Relaxed point defects in Mn3CoSi4 (R3)

Each is one defect in a periodic cell, named by the atoms that it adds and removes. Nearby atoms may have rearranged, and its site needn't be the most stable one. Unless it was free, the lattice is the bulk crystal's, which may come from another functional.

One interstitial O atom (Co8Mn24OSi32, net moment 49.8 μB), relaxed in r2SCAN with the lattice free:
65
Lattice="6.402 3.6814 5.2188 -6.4371 3.7351 5.224 0.0289 -7.4245 5.2268" pbc="T T T"
Si 0.016 -0.05 1.707
Mn 0.731 -2.337 2.58
Mn -2.314 0.58 2.583
Mn 1.64 1.686 2.607
Si 2.265 -0.639 3.291
Si -1.599 -1.631 3.357
Si -0.573 2.288 3.37
Co -0.098 0.111 3.868
Si 0.03 -3.753 4.415
Si 3.184 1.788 4.438
Si -3.204 1.889 4.381
Mn 1.836 -2.16 5.135
Mn 0.724 -6.036 5.197
Mn -2.244 -3.167 5.224
Mn -2.556 -0.421 5.209
Mn 3.878 -0.446 5.206
Mn 0.876 2.325 5.246
Mn -5.527 2.396 5.176
Mn -1.559 3.603 5.229
Mn 4.83 3.569 5.194
O 0.482 -0.876 5.448
Si -1.57 -5.3 5.942
Si -4.885 0.237 5.94
Si 5.396 1.213 5.926
Si 2.593 4.028 5.947
Si 2.282 -4.422 5.989
Si -1.045 1.301 6.008
Si -3.801 4.055 5.95
Si 1.761 0.234 6.073
Si -0.792 -1.707 6.272
Co -3.229 1.852 6.632
Co 0.107 -3.76 6.71
Co 3.271 1.893 6.729
Si -3.249 -1.859 7.002
Si 3.288 -1.886 6.993
Si 0.025 3.691 6.985
Mn -2.477 -4.112 7.811
Mn -5.551 -1.296 7.8
Mn 4.874 -0.159 7.799
Mn -1.577 -0.121 7.814
Mn 0.703 1.378 7.826
Mn -2.303 4.258 7.8
Mn 1.648 5.443 7.799
Mn 3.927 -4.213 7.853
Mn 1.003 -1.346 7.982
Si -3.739 0.275 8.507
Si -4.814 -3.462 8.564
Si 5.446 -2.506 8.577
Si 2.679 0.386 8.646
Si -1.653 2.052 8.625
Si 2.19 3.107 8.583
Si -0.587 5.905 8.57
Si 1.635 -3.548 8.668
Si -0.978 -2.393 8.689
Co 3.25 -1.886 9.241
Co -0.031 3.685 9.22
Co -3.198 -1.908 9.273
Si -0.046 -0.001 9.664
Mn -2.362 0.478 10.447
Mn 1.598 1.753 10.428
Mn 0.717 -2.271 10.471
Si -0.639 2.142 11.147
Si -1.562 -1.598 11.196
Si 2.209 -0.56 11.152
Co 0.011 -0.019 11.938
